Relaxed structures from a DFT study of these cases:
- tetrakis(dimethylamido)hafnium adsorbed on a full inhibitor layer of ethanol (bound by EtOH → C2H5O* + ½ H2; 6.7 per nm²) on bare W(110)
- the reaction Hf(NMe2)4 → C8H23HfN4* + H* (by C-H scission; Hf(NMe2)4 = tetrakis(dimethylamido)hafnium) at a full inhibitor layer of ethanol (bound by EtOH → C2H5O* + ½ H2; 6.7 per nm²) on bare W(110)
- the reaction [C2H5O]* + Hf(NMe2)4 → NMe2* + [C2H5O]Hf(NMe2)3 (Hf(NMe2)4 = tetrakis(dimethylamido)hafnium) at a full inhibitor layer of ethanol (bound by EtOH → C2H5O* + ½ H2; 6.7 per nm²) on bare W(110)
- the reaction Hf(NMe2)4 → Hf(NMe2)3* + NMe2* (Hf(NMe2)4 = tetrakis(dimethylamido)hafnium) at a full inhibitor layer of ethanol (bound by EtOH → C2H5O* + ½ H2; 6.7 per nm²) on bare W(110)
- tetrakis(dimethylamido)hafnium adsorbed on a full inhibitor layer of ethanol (bound by EtOH → C2H5O* + ½ H2; 6.7 per nm²), less one molecule per cell, on bare W(110)
- the reaction Hf(NMe2)4 → C8H23HfN4* + H* (by C-H scission; Hf(NMe2)4 = tetrakis(dimethylamido)hafnium) at a full inhibitor layer of ethanol (bound by EtOH → C2H5O* + ½ H2; 6.7 per nm²), less one molecule per cell, on bare W(110)
- the reaction Hf(NMe2)4 → Hf(NMe2)3* + NMe2* (Hf(NMe2)4 = tetrakis(dimethylamido)hafnium) at a full inhibitor layer of ethanol (bound by EtOH → C2H5O* + ½ H2; 6.7 per nm²), less one molecule per cell, on bare W(110)
- the reaction [C2H5O]* + Hf(NMe2)4 → NMe2* + [C2H5O]Hf(NMe2)3 (Hf(NMe2)4 = tetrakis(dimethylamido)hafnium) at a full inhibitor layer of ethanol (bound by EtOH → C2H5O* + ½ H2; 6.7 per nm²), less one molecule per cell, on bare W(110)

They can include metastable forms and reference structures, such as a clean host or a free molecule. Learned potentials proposed many of the starting structures, and made any amorphous part.

A slab (C20H50O10W84), relaxed in r2SCAN+rVV10 with the first 42 atoms held:
164
Lattice="12.9382 0 0 -5.9863 11.47 0 0 0 25" pbc="T T F"
W 3.862 0.273 6
W 11.586 0.819 6
W 6.373 1.365 6
W 1.159 1.912 6
W 8.883 2.458 6
W 3.669 3.004 6
W -1.545 3.55 6
W 6.179 4.096 6
W 0.965 4.643 6
W 8.69 5.189 6
W 3.476 5.735 6
W -1.738 6.281 6
W 5.986 6.827 6
W 0.772 7.374 6
W 8.497 7.92 6
W 3.283 8.466 6
W -1.931 9.012 6
W 5.793 9.558 6
W 0.579 10.104 6
W -4.635 10.651 6
W 3.09 11.197 6
W 0 0 8.235
W 7.724 0.546 8.235
W 2.51 1.092 8.235
W 10.235 1.639 8.235
W 5.021 2.185 8.235
W -0.193 2.731 8.235
W 7.531 3.277 8.235
W 2.317 3.823 8.235
W 10.042 4.37 8.235
W 4.828 4.916 8.235
W -0.386 5.462 8.235
W 7.338 6.008 8.235
W 2.124 6.554 8.235
W -3.09 7.101 8.235
W 4.635 7.647 8.235
W -0.579 8.193 8.235
W 7.145 8.739 8.235
W 1.931 9.285 8.235
W -3.283 9.832 8.235
W 4.441 10.378 8.235
W -0.772 10.924 8.235
W 0.767 7.374 10.444
W 3.863 0.281 10.46
W 11.579 0.811 10.461
W 6.387 1.39 10.473
W 1.165 1.909 10.467
W 8.89 2.457 10.494
W 3.664 3.014 10.487
W -1.537 3.554 10.472
W 6.206 4.113 10.463
W 0.977 4.65 10.462
W 8.694 5.183 10.483
W 3.489 5.744 10.511
W -1.732 6.295 10.482
W 5.985 6.838 10.489
W 8.492 7.908 10.48
W 3.277 8.453 10.453
W -1.939 9.016 10.462
W 5.778 9.525 10.493
W 0.577 10.101 10.475
W -4.641 10.657 10.473
W 3.086 11.185 10.482
W 5.122 2.236 12.587
W -0.201 2.659 12.56
W 4.841 4.919 12.614
W 2.099 6.509 12.612
W -3.137 7.099 12.61
W 1.852 9.219 12.644
W -3.183 9.877 12.617
W 4.275 10.362 12.591
W -0.769 10.962 12.567
W 0.035 0.021 12.651
W 7.722 0.625 12.695
W 2.486 1.033 12.69
W 10.263 1.693 12.652
W 7.574 3.389 12.724
W 2.323 3.719 12.718
W 10.122 4.348 12.684
W -0.378 5.497 12.671
W 7.356 6.069 12.693
W -0.56 8.179 12.725
W 7.094 8.729 12.651
W 4.622 7.731 12.897
O 3.156 5.19 14.049
O 9.51 0.312 14.073
O 5.953 0.739 14.091
O -2.338 8.455 14.091
O 6.761 10.112 14.29
O 2.626 2.272 14.41
O 7.31 4.689 14.41
O -1.469 5.018 14.414
O 0.647 8.827 14.412
O 4.595 7.783 14.841
H -0.822 3.151 15.007
H 1.614 7.106 14.994
H 9.219 4.718 15.213
H -4.471 10.827 15.168
H 0.879 1.602 15.28
C -0.815 4.196 15.374
H 0.23 4.516 15.418
H 8.27 6.175 15.431
C 0.967 7.881 15.43
C 7.618 10.183 15.429
C 9.575 0.087 15.496
C 5.736 0.381 15.469
C 8.214 5.083 15.45
C 3.163 5.234 15.493
C -2.218 8.783 15.498
H 4.657 0.278 15.596
C 1.814 2.105 15.57
H 5.207 4.61 15.636
H 5.923 6.422 15.621
H 6.45 8.085 15.641
H 8.016 9.179 15.616
H 0.217 10.874 15.619
H 4.04 3.308 15.74
H 0.051 7.367 15.748
H -1.178 9.059 15.659
H -2.82 9.674 15.676
H 4.302 10.743 15.66
H 2.163 4.947 15.83
H 3.335 6.274 15.761
C 5.58 7.445 15.797
H 2.6 11.208 15.805
H 11.006 1.616 15.931
H 9.339 2.174 15.923
H 1.544 3.095 15.947
C 4.232 4.332 16.039
H -2.271 6.701 15.963
C 9.988 1.344 16.21
H 5.894 2.408 16.151
H 7.389 1.487 16.274
H 2.607 8.976 16.254
H 2.754 0.325 16.386
C 6.308 1.429 16.384
C -2.637 7.639 16.382
H 12.548 0.25 16.514
H -3.722 7.574 16.474
C 1.666 8.543 16.593
C 2.513 1.346 16.682
C 6.894 10.691 16.653
H 10.474 3.986 16.777
C -1.411 4.26 16.767
C 7.788 4.618 16.827
H 7.794 3.532 16.91
H 6.026 10.072 16.874
H 3.433 1.839 16.992
H 1.045 9.323 17.043
H 4.267 4.399 17.13
H 6.792 4.976 17.087
H -1.304 5.254 17.202
C 5.082 7.601 17.224
H 9.939 1.207 17.294
H 6.08 1.187 17.426
H -0.876 3.553 17.408
H -2.218 7.77 17.384
H 1.889 7.801 17.364
H 4.652 8.591 17.385
H 1.849 1.298 17.549
H 4.321 6.864 17.481
H -5.377 10.658 17.518
H 8.491 5.018 17.563
H 5.919 7.476 17.917

A slab (C28H74HfN4O10W84), relaxed in r2SCAN+rVV10 with the first 42 atoms held:
201
Lattice="12.9382 0 0 -5.9863 11.47 0 0 0 30" pbc="T T F"
W 3.862 0.273 6
W 11.586 0.819 6
W 6.373 1.365 6
W 1.159 1.912 6
W 8.883 2.458 6
W 3.669 3.004 6
W -1.545 3.55 6
W 6.179 4.096 6
W 0.965 4.643 6
W 8.69 5.189 6
W 3.476 5.735 6
W -1.738 6.281 6
W 5.986 6.827 6
W 0.772 7.374 6
W 8.497 7.92 6
W 3.283 8.466 6
W -1.931 9.012 6
W 5.793 9.558 6
W 0.579 10.104 6
W -4.635 10.651 6
W 3.09 11.197 6
W 0 0 8.235
W 7.724 0.546 8.235
W 2.51 1.092 8.235
W 10.235 1.639 8.235
W 5.021 2.185 8.235
W -0.193 2.731 8.235
W 7.531 3.277 8.235
W 2.317 3.823 8.235
W 10.042 4.37 8.235
W 4.828 4.916 8.235
W -0.386 5.462 8.235
W 7.338 6.008 8.235
W 2.124 6.554 8.235
W -3.09 7.101 8.235
W 4.635 7.647 8.235
W -0.579 8.193 8.235
W 7.145 8.739 8.235
W 1.931 9.285 8.235
W -3.283 9.832 8.235
W 4.441 10.378 8.235
W -0.772 10.924 8.235
W 3.864 0.276 10.482
W 11.569 0.805 10.474
W 6.373 1.369 10.469
W 1.165 1.921 10.454
W 8.907 2.483 10.478
W 3.667 3.014 10.502
W -1.55 3.542 10.454
W 6.181 4.093 10.472
W 0.978 4.657 10.455
W 8.69 5.191 10.47
W 3.486 5.74 10.516
W -1.751 6.257 10.484
W 5.983 6.823 10.491
W 0.766 7.386 10.45
W 8.499 7.916 10.476
W 3.288 8.461 10.461
W -1.933 9.012 10.471
W 5.775 9.524 10.523
W 0.575 10.095 10.46
W -4.638 10.65 10.474
W 3.084 11.184 10.476
W -0.235 2.725 12.53
W 0.049 0.039 12.618
W 7.711 0.568 12.55
W 7.514 3.285 12.611
W -0.359 5.478 12.583
W 7.362 6.075 12.604
W 2.166 6.515 12.601
W -0.544 8.172 12.618
W -3.2 9.87 12.64
W 2.409 1.059 12.667
W 10.276 1.661 12.673
W 5.074 2.144 12.661
W 2.312 3.745 12.733
W 4.854 4.8 12.725
W -3.122 7.13 12.67
W 7.099 8.704 12.668
W 1.916 9.258 12.661
W 4.284 10.341 12.678
W -0.815 10.923 12.677
W 10.09 4.376 12.863
W 4.646 7.707 12.865
O 6.752 4.745 14.127
O 3.022 5.215 14.102
O 6.763 10.192 14.233
O 10.313 0.253 14.282
O 5.242 0.81 14.346
O -3.536 8.561 14.269
O 0.584 8.917 14.337
O 2.344 2.393 14.408
H 7.978 1.318 14.695
O 4.647 7.349 14.796
N 10.489 4.508 14.865
H 0.555 1.579 15.023
H -1.358 6.295 14.995
H 1.57 11.042 14.967
H 3.469 0.251 15.216
H 0.978 7.079 15.172
H 0.741 3.289 15.334
H -1.796 8.469 15.34
H -4.59 10.943 15.295
C 8.119 0.426 15.351
C 1.279 2.334 15.361
H 9.46 2.749 15.351
H -0.419 4.833 15.358
H 8.283 4.984 15.447
C 9.586 0.136 15.502
C 4.437 0.675 15.517
C 7.205 4.817 15.502
C -1.413 5.313 15.47
C 2.824 5.281 15.531
H 6.518 7.793 15.491
C 0.772 8.109 15.496
C -2.861 8.633 15.523
C 7.427 10.378 15.49
H 6.439 2.805 15.603
H 11.2 2.694 15.685
C 10.302 3.34 15.703
H 1.838 4.863 15.748
H 5.302 9.044 15.69
H 2.838 6.334 15.801
C 5.461 7.967 15.758
H 2.813 8.657 15.824
H 4.253 1.674 15.912
H 3.999 3.531 15.865
H 6.748 5.702 15.946
H 7.713 9.396 15.859
H -2.965 9.648 15.917
H 3.755 10.594 15.885
H 4.864 5.068 15.956
H -3.462 6.635 16.029
H -0.171 8.081 16.057
H -0.553 10.339 16.133
H 12.205 0.57 16.161
H 10.035 0.829 16.22
C 3.942 4.559 16.211
H 7.668 0.721 16.298
C 6.883 3.542 16.277
C 1.873 8.639 16.38
H -1.582 5.442 16.546
C -3.417 7.619 16.497
C 6.584 11.082 16.528
C -0.91 11.271 16.573
H 7.785 3.107 16.703
H 1.644 9.642 16.742
C 1.725 2.051 16.782
H 10.126 3.631 16.754
H 8.512 7.882 16.82
H 5.725 10.492 16.839
H 2.171 1.061 16.885
H 5.909 0.298 17.07
H 2.438 2.791 17.139
H 6.179 3.716 17.09
C 5.209 7.523 17.191
H 1.989 7.987 17.25
H 3.821 4.578 17.298
H -1.654 11.028 17.339
H 0.846 2.092 17.429
H 5.495 6.489 17.379
H -2.781 7.552 17.385
H -5.739 11.259 17.412
H 4.161 7.643 17.469
H 0.208 6.384 17.702
H 0.505 4.651 17.806
H 5.806 8.154 17.857
H 11.411 1.616 18.078
H 8.928 1.635 18.172
H 8.683 5.347 18.151
C 0.233 5.536 18.4
H 7.943 6.795 18.845
O -1.043 5.356 18.948
H 7.133 5.225 18.996
C 8.116 5.723 19.013
H 2.267 5.915 19.02
C 11.394 1.842 19.154
C 8.995 1.909 19.236
H -0.624 2.395 19.387
H 8.132 2.532 19.481
N 10.223 2.612 19.525
C 1.279 5.781 19.47
H 11.445 0.885 19.694
H 8.919 0.976 19.814
H 1.038 6.678 20.045
Hf -2.334 4.503 20.133
H 1.327 4.935 20.161
N 8.821 5.47 20.253
H 7.964 7.085 21.319
C 8.108 5.996 21.395
H 7.109 5.545 21.49
H -1.291 6.457 21.884
N -1.545 4.368 21.992
H 8.658 5.79 22.315
H 11.322 2.316 22.38
C -1.074 5.618 22.557
H 0.014 5.611 22.726
C -1.261 3.237 22.844
H -0.182 3.132 23.036
H -1.559 5.841 23.519
H 11.184 3.335 23.822

A slab (C20H51NO9W84), relaxed in r2SCAN+rVV10 with the first 42 atoms held:
165
Lattice="12.9382 0 0 -5.9863 11.47 0 0 0 30" pbc="T T F"
W 3.862 0.273 6
W 11.586 0.819 6
W 6.373 1.365 6
W 1.159 1.912 6
W 8.883 2.458 6
W 3.669 3.004 6
W -1.545 3.55 6
W 6.179 4.096 6
W 0.965 4.643 6
W 8.69 5.189 6
W 3.476 5.735 6
W -1.738 6.281 6
W 5.986 6.827 6
W 0.772 7.374 6
W 8.497 7.92 6
W 3.283 8.466 6
W -1.931 9.012 6
W 5.793 9.558 6
W 0.579 10.104 6
W -4.635 10.651 6
W 3.09 11.197 6
W 0 0 8.235
W 7.724 0.546 8.235
W 2.51 1.092 8.235
W 10.235 1.639 8.235
W 5.021 2.185 8.235
W -0.193 2.731 8.235
W 7.531 3.277 8.235
W 2.317 3.823 8.235
W 10.042 4.37 8.235
W 4.828 4.916 8.235
W -0.386 5.462 8.235
W 7.338 6.008 8.235
W 2.124 6.554 8.235
W -3.09 7.101 8.235
W 4.635 7.647 8.235
W -0.579 8.193 8.235
W 7.145 8.739 8.235
W 1.931 9.285 8.235
W -3.283 9.832 8.235
W 4.441 10.378 8.235
W -0.772 10.924 8.235
W 3.863 0.275 10.483
W 11.569 0.804 10.473
W 6.373 1.369 10.469
W 1.165 1.92 10.453
W 8.906 2.48 10.475
W 3.668 3.012 10.501
W -1.551 3.546 10.458
W 6.181 4.092 10.472
W 0.98 4.656 10.456
W 8.69 5.191 10.468
W 3.487 5.738 10.515
W -1.752 6.259 10.484
W 5.983 6.824 10.489
W 0.764 7.383 10.452
W 8.499 7.919 10.475
W 3.287 8.461 10.461
W -1.934 9.012 10.47
W 5.774 9.525 10.523
W 0.575 10.095 10.46
W -4.638 10.649 10.474
W 3.084 11.183 10.477
W -0.235 2.716 12.525
W 0.046 0.035 12.618
W 7.71 0.57 12.551
W 7.523 3.284 12.613
W -0.348 5.48 12.602
W 7.361 6.076 12.594
W 2.17 6.512 12.602
W -0.546 8.178 12.617
W -3.204 9.867 12.644
W 2.408 1.057 12.667
W 10.276 1.66 12.673
W 5.072 2.142 12.664
W 2.318 3.743 12.733
W 4.849 4.796 12.723
W -3.126 7.136 12.665
W 7.099 8.706 12.667
W 1.916 9.258 12.661
W 4.284 10.342 12.685
W -0.816 10.923 12.677
W 10.085 4.376 12.838
W 4.644 7.704 12.861
O 6.76 4.738 14.109
O 3.018 5.214 14.112
O 6.75 10.195 14.236
O 10.298 0.265 14.287
O 5.228 0.81 14.348
O -3.536 8.551 14.28
O 0.58 8.921 14.336
O 2.315 2.396 14.41
H 7.94 1.334 14.698
N 10.543 4.555 14.843
H -0.3 4.991 14.757
O 4.651 7.334 14.792
H 1.571 11.042 14.931
H 0.497 1.626 15.002
H -1.382 6.383 15.098
H 3.452 0.231 15.199
H 0.994 7.089 15.169
C 8.094 0.433 15.339
H 0.733 3.329 15.336
C -1.259 5.318 15.279
H -4.614 10.959 15.306
C 1.24 2.358 15.352
H 9.511 2.824 15.376
H -1.799 8.525 15.362
C 9.564 0.168 15.506
C 4.41 0.669 15.509
C 7.174 4.881 15.486
H 8.24 5.122 15.467
C 2.81 5.298 15.539
H 6.505 7.836 15.488
C 0.774 8.114 15.495
C -2.873 8.631 15.539
C 7.406 10.386 15.496
H 11.242 2.752 15.71
C 10.358 3.414 15.716
H 5.255 9.053 15.676
H 1.811 4.908 15.751
H 2.851 6.352 15.797
C 5.443 7.981 15.752
H 2.811 8.679 15.826
H 4.205 1.667 15.897
H 6.072 3.063 15.866
H 3.92 3.518 15.916
H 6.637 5.74 15.884
H 7.7 9.406 15.867
H 3.741 10.637 15.91
H 4.838 5.023 16.01
H -3.029 9.632 15.95
H -3.309 6.583 16.052
H -0.167 8.076 16.056
H -0.557 10.353 16.144
H 12.179 0.576 16.179
H 10 0.882 16.211
C 3.893 4.551 16.249
H 7.621 0.694 16.284
H 7.774 2.963 16.295
C 6.909 3.618 16.288
H -1.03 5.163 16.344
C 1.87 8.653 16.38
C -3.383 7.575 16.497
C 6.552 11.082 16.533
C -0.938 11.279 16.577
H 1.632 9.654 16.74
C 1.667 2.047 16.774
H 10.178 3.733 16.756
H 8.509 7.747 16.763
H 5.691 10.486 16.824
H 2.093 1.047 16.865
H 5.865 0.323 17.085
H 2.394 2.766 17.144
C 5.202 7.538 17.186
H 1.988 8.002 17.25
H 6.667 3.87 17.324
H 3.75 4.587 17.332
H -1.687 11.026 17.332
H 0.787 2.098 17.417
H 5.497 6.506 17.372
H -2.791 7.591 17.417
H -5.78 11.241 17.428
H 4.155 7.648 17.47
H 5.797 8.174 17.848

A molecule (C8H23HfN3O), relaxed in r2SCAN+rVV10:
36
C8H23HfN3O
C 1.175 -0.386 -3.528
C 1.702 0.743 -2.662
O 1.225 0.651 -1.352
H 0.083 -0.372 -3.547
H 1.496 -1.352 -3.132
H 1.54 -0.295 -4.553
H 2.799 0.723 -2.647
H 1.405 1.711 -3.088
Hf 0.117 0.18 0.165
C -0.493 -2.571 -0.723
N -1.135 -1.358 -0.254
C -2.575 -1.469 -0.249
H -0.787 -2.825 -1.753
H 0.599 -2.463 -0.713
H -0.737 -3.433 -0.085
H -3.024 -0.539 0.104
H -2.916 -2.281 0.41
H -2.972 -1.681 -1.253
C 2.468 0.386 2.033
N 1.257 -0.361 1.757
C 1.093 -1.48 2.658
H 2.586 1.213 1.326
H 3.367 -0.244 1.954
H 2.458 0.816 3.046
H 0.186 -2.037 2.414
H 1.945 -2.175 2.606
H 1.013 -1.147 3.704
C -1.739 2.437 -0.365
N -1.056 1.741 0.708
C -1.277 2.369 1.991
H -1.548 1.95 -1.329
H -2.829 2.445 -0.216
H -1.41 3.482 -0.456
H -2.344 2.377 2.258
H -0.738 1.831 2.773
H -0.935 3.415 1.997

A slab (C26H69HfN4O9W84), relaxed in r2SCAN+rVV10 with the first 42 atoms held:
193
Lattice="12.9382 0 0 -5.9863 11.47 0 0 0 30" pbc="T T F"
W 3.862 0.273 6
W 11.586 0.819 6
W 6.373 1.365 6
W 1.159 1.912 6
W 8.883 2.458 6
W 3.669 3.004 6
W -1.545 3.55 6
W 6.179 4.096 6
W 0.965 4.643 6
W 8.69 5.189 6
W 3.476 5.735 6
W -1.738 6.281 6
W 5.986 6.827 6
W 0.772 7.374 6
W 8.497 7.92 6
W 3.283 8.466 6
W -1.931 9.012 6
W 5.793 9.558 6
W 0.579 10.104 6
W -4.635 10.651 6
W 3.09 11.197 6
W 0 0 8.235
W 7.724 0.546 8.235
W 2.51 1.092 8.235
W 10.235 1.639 8.235
W 5.021 2.185 8.235
W -0.193 2.731 8.235
W 7.531 3.277 8.235
W 2.317 3.823 8.235
W 10.042 4.37 8.235
W 4.828 4.916 8.235
W -0.386 5.462 8.235
W 7.338 6.008 8.235
W 2.124 6.554 8.235
W -3.09 7.101 8.235
W 4.635 7.647 8.235
W -0.579 8.193 8.235
W 7.145 8.739 8.235
W 1.931 9.285 8.235
W -3.283 9.832 8.235
W 4.441 10.378 8.235
W -0.772 10.924 8.235
W 3.864 0.278 10.487
W 11.575 0.799 10.484
W 6.373 1.387 10.473
W 1.163 1.919 10.467
W 8.885 2.469 10.461
W 3.671 3.016 10.496
W -1.548 3.543 10.475
W 6.181 4.095 10.479
W 0.965 4.651 10.467
W 8.7 5.192 10.483
W 3.488 5.763 10.475
W -1.728 6.295 10.468
W 5.999 6.835 10.464
W 0.77 7.381 10.475
W 8.506 7.904 10.469
W 3.292 8.486 10.468
W -1.931 9.007 10.473
W 5.77 9.522 10.524
W 0.569 10.096 10.46
W -4.645 10.637 10.457
W 3.096 11.193 10.486
W 7.718 0.593 12.52
W 0.077 0.039 12.615
W 2.425 1.01 12.6
W -0.247 2.66 12.608
W 10.084 4.376 12.571
W 4.805 4.943 12.563
W 2.165 6.539 12.563
W 7.118 8.657 12.597
W -3.221 9.839 12.645
W -0.834 10.939 12.637
W 10.27 1.684 12.721
W 7.475 3.28 12.698
W 2.356 3.887 12.715
W -0.318 5.482 12.665
W 7.377 6.035 12.671
W -3.078 7.096 12.685
W -0.524 8.147 12.668
W 1.933 9.352 12.67
W 5.077 2.197 12.767
W 4.313 10.4 12.767
W 4.597 7.638 12.902
O 3.132 2.357 14.043
O 6.359 10.078 14.017
O 0.359 3.967 14.146
O 5.201 0.713 14.344
O 7.3 4.692 14.334
O -3.404 8.536 14.316
O 0.692 8.846 14.324
O 10.324 0.369 14.36
O 4.61 7.628 14.824
H 1.014 11.43 14.965
H 1.483 7.087 15.071
H -1.602 9.003 15.207
C 6.215 0.635 15.343
H 9.143 4.668 15.279
H -1.253 3.868 15.403
H 5.221 5.758 15.423
C 1.049 8.037 15.439
C 6.626 9.888 15.432
H 6.661 1.626 15.482
C 3.021 2.182 15.472
C -0.166 3.753 15.473
C 8.098 4.964 15.481
C -2.64 8.788 15.496
H 7.35 9.069 15.513
H 8.687 0.075 15.577
H 8.106 6.048 15.635
C 9.745 0.336 15.658
H 3.302 1.149 15.679
H 1.968 2.314 15.728
H 9.52 2.461 15.733
H 0.038 2.711 15.741
H -4.803 11.399 15.65
C 4.665 6.627 15.807
H 2.933 8.983 15.795
H 12.47 0.506 15.898
H 4.949 3.031 15.916
H 3.62 4.184 15.946
H -2.361 6.71 15.948
H 5.69 9.553 15.875
H 3.635 6.291 16.002
H 0.125 7.778 15.972
H -3.039 9.7 15.961
C -5.777 11.141 16.073
C 3.902 3.163 16.199
H 4.241 11.001 16.224
H 0.092 5.728 16.276
C 2.021 8.749 16.346
C 9.913 1.661 16.364
H 7.517 3.179 16.539
C 0.424 4.71 16.478
H 1.515 4.689 16.457
C -2.701 7.619 16.452
H -0.781 10.582 16.484
C 5.664 0.091 16.64
H 10.963 1.874 16.571
C 7.553 4.256 16.702
H 1.586 9.668 16.74
H -3.716 7.458 16.823
H 6.545 4.602 16.936
H 6.352 7.367 16.946
H 4.92 0.761 17.072
C 5.296 7.13 17.092
H 2.28 8.103 17.19
H -5.669 10.984 17.151
H 9.37 1.656 17.312
H 3.804 3.025 17.279
H -2.054 7.81 17.312
H 0.478 11.452 17.375
H 0.091 4.43 17.481
H 4.785 8.026 17.451
H 8.196 4.448 17.565
H 5.223 6.363 17.867
H 2.824 0.644 18.072
H -3.649 9.711 18.231
H 2.473 11.215 18.414
H -0.074 8.719 18.602
H 7.015 1.839 18.672
C 3.053 0.629 19.15
H -0.717 7.169 19.166
H 3.79 1.417 19.338
H 1.011 7.538 19.344
C -3.407 9.769 19.303
C 0 7.969 19.406
C 2.242 11.004 19.471
H -3.028 8.792 19.613
H 2.256 9.919 19.6
N -2.439 10.81 19.577
H 2.128 0.907 19.679
C 6.916 1.52 19.722
H -4.355 9.947 19.837
N 6.951 0.081 19.87
H 5.972 1.93 20.101
H 3.066 11.425 20.067
H 7.727 2.004 20.288
Hf -0.671 10.545 20.578
N -0.262 8.569 20.699
H -0.92 6.808 21.665
H 0.81 7.144 21.833
C -0.182 7.616 21.781
H -3.075 10.977 22.43
N -0.994 11.252 22.455
H -0.372 8.113 22.733
H 7.011 0.243 22.804
C -2.291 11.352 23.093
C 6.043 0.303 23.306
H 3.45 0.923 23.351
H 5.865 1.357 23.571
H -2.329 10.771 24.026
H 0.13 11.212 24.249

A slab (C26H69HfN4O9W84), relaxed in r2SCAN+rVV10 with the first 42 atoms held:
193
Lattice="12.9382 0 0 -5.9863 11.47 0 0 0 30" pbc="T T F"
W 3.862 0.273 6
W 11.586 0.819 6
W 6.373 1.365 6
W 1.159 1.912 6
W 8.883 2.458 6
W 3.669 3.004 6
W -1.545 3.55 6
W 6.179 4.096 6
W 0.965 4.643 6
W 8.69 5.189 6
W 3.476 5.735 6
W -1.738 6.281 6
W 5.986 6.827 6
W 0.772 7.374 6
W 8.497 7.92 6
W 3.283 8.466 6
W -1.931 9.012 6
W 5.793 9.558 6
W 0.579 10.104 6
W -4.635 10.651 6
W 3.09 11.197 6
W 0 0 8.235
W 7.724 0.546 8.235
W 2.51 1.092 8.235
W 10.235 1.639 8.235
W 5.021 2.185 8.235
W -0.193 2.731 8.235
W 7.531 3.277 8.235
W 2.317 3.823 8.235
W 10.042 4.37 8.235
W 4.828 4.916 8.235
W -0.386 5.462 8.235
W 7.338 6.008 8.235
W 2.124 6.554 8.235
W -3.09 7.101 8.235
W 4.635 7.647 8.235
W -0.579 8.193 8.235
W 7.145 8.739 8.235
W 1.931 9.285 8.235
W -3.283 9.832 8.235
W 4.441 10.378 8.235
W -0.772 10.924 8.235
W 3.867 0.282 10.492
W 11.576 0.801 10.477
W 6.361 1.376 10.463
W 1.169 1.92 10.463
W 8.892 2.475 10.457
W 3.669 3.025 10.509
W -1.536 3.551 10.464
W 6.176 4.096 10.483
W 0.969 4.656 10.466
W 8.702 5.192 10.471
W 3.494 5.767 10.478
W -1.722 6.301 10.475
W 6 6.843 10.478
W 0.78 7.38 10.47
W 8.505 7.911 10.463
W 3.292 8.488 10.477
W -1.926 9.018 10.484
W 5.768 9.524 10.525
W 0.567 10.08 10.469
W -4.648 10.642 10.458
W 3.092 11.188 10.474
W 7.727 0.569 12.515
W 0.066 0.042 12.611
W 2.431 1.018 12.6
W -0.251 2.676 12.601
W 7.481 3.214 12.639
W 10.048 4.408 12.625
W 4.85 4.954 12.596
W 2.154 6.555 12.556
W -3.073 7.107 12.619
W 7.159 8.677 12.629
W -3.215 9.855 12.646
W -0.794 11.002 12.646
W 10.293 1.664 12.685
W 2.362 3.893 12.696
W -0.356 5.473 12.663
W 7.395 6.063 12.662
W -0.544 8.151 12.746
W 1.905 9.357 12.681
W 5.101 2.217 12.799
W 4.329 10.403 12.776
W 4.58 7.637 12.924
O 3.095 2.378 14.049
O 6.228 10.096 13.994
O 8.351 4.504 14.067
O -2.323 8.349 14.145
O 0.297 3.98 14.168
O 10.287 0.43 14.381
O 5.162 0.736 14.371
O 0.688 8.867 14.381
O 4.534 7.634 14.846
H 1.626 7.136 15.037
H 8.604 1.246 15.218
H 0.89 11.398 15.156
H -1.35 3.924 15.382
C 1.092 8.017 15.447
C 6.302 10.019 15.441
C 6.068 0.605 15.461
C 9.423 0.579 15.508
C 2.895 2.173 15.461
C -0.268 3.765 15.474
C 8.664 4.384 15.465
H 5.063 5.753 15.462
C -2.32 8.029 15.547
H 9.082 3.385 15.61
H -1.943 7.002 15.63
H 8.526 7.559 15.624
H -4.773 11.084 15.593
H -0.225 0.624 15.738
H 3.146 1.131 15.661
H 6.511 1.585 15.68
H 1.831 2.314 15.656
H -0.115 2.712 15.735
H 9.448 5.122 15.676
H 6.703 9.034 15.679
C 4.525 6.639 15.832
H 5.278 10.058 15.815
H 3.005 11.076 15.755
H 0.193 7.634 15.936
H 3.512 4.153 16.023
H 3.482 6.326 15.995
H -1.602 8.702 16.024
H 2.907 9.023 15.977
C -5.786 11.125 16.002
H 4.803 2.955 16.057
H 6.66 3.92 16.079
H -4.011 9.208 16.137
H 7.08 5.633 16.175
C -3.684 8.169 16.167
C 3.746 3.117 16.269
C 7.456 4.623 16.328
H 0.105 5.716 16.285
H 10.709 2.053 16.41
C 1.961 8.742 16.444
H -1.186 10.616 16.368
C 0.337 4.677 16.511
H 1.422 4.569 16.555
C 5.358 0.036 16.668
C 10.154 1.161 16.703
H 1.454 9.632 16.822
H 6.177 7.392 17.017
H 10.852 0.451 17.147
H 4.667 0.748 17.122
C 5.124 7.13 17.136
H -5.74 11.035 17.091
H -3.651 7.844 17.211
H 3.573 2.954 17.337
H 2.174 8.085 17.292
H 7.723 4.503 17.382
H 0.097 11.228 17.435
H 9.428 1.445 17.469
H -0.075 4.434 17.494
H 4.594 8.012 17.501
H 2.163 0.966 17.934
H 5.056 6.345 17.894
H 6.989 1.903 18.008
H -3.269 10.837 18.445
H -1.149 9.567 18.455
H 2.106 11.235 18.627
C 2.327 0.321 18.812
C 6.744 2.037 19.074
H 5.815 2.613 19.123
H -0.24 8.215 19.137
H -2.015 8.193 19.155
H 1.335 0.126 19.253
C -1.134 8.843 19.277
H 2.587 2.92 19.414
H 7.547 2.649 19.514
C 1.832 11.454 19.673
N 6.604 0.771 19.759
N 3.228 0.928 19.764
H 8.675 0.509 20.122
C 2.711 2.198 20.236
H 1.712 10.499 20.191
Hf 4.888 0.078 20.614
N -1.133 9.512 20.562
H 1.725 2.087 20.714
H 3.387 2.645 20.971
H -1.994 7.904 21.634
H -0.224 7.925 21.625
C -1.117 8.568 21.657
N 4.958 0.665 22.549
H -1.116 9.094 22.614
H 6.855 1.518 22.734
H -2.995 11.388 22.676
C 3.742 0.418 23.301
C 5.961 1.345 23.334
H 3.289 1.351 23.668
H 5.6 2.318 23.7
H 6.251 0.757 24.218
H -2.064 11.243 24.174
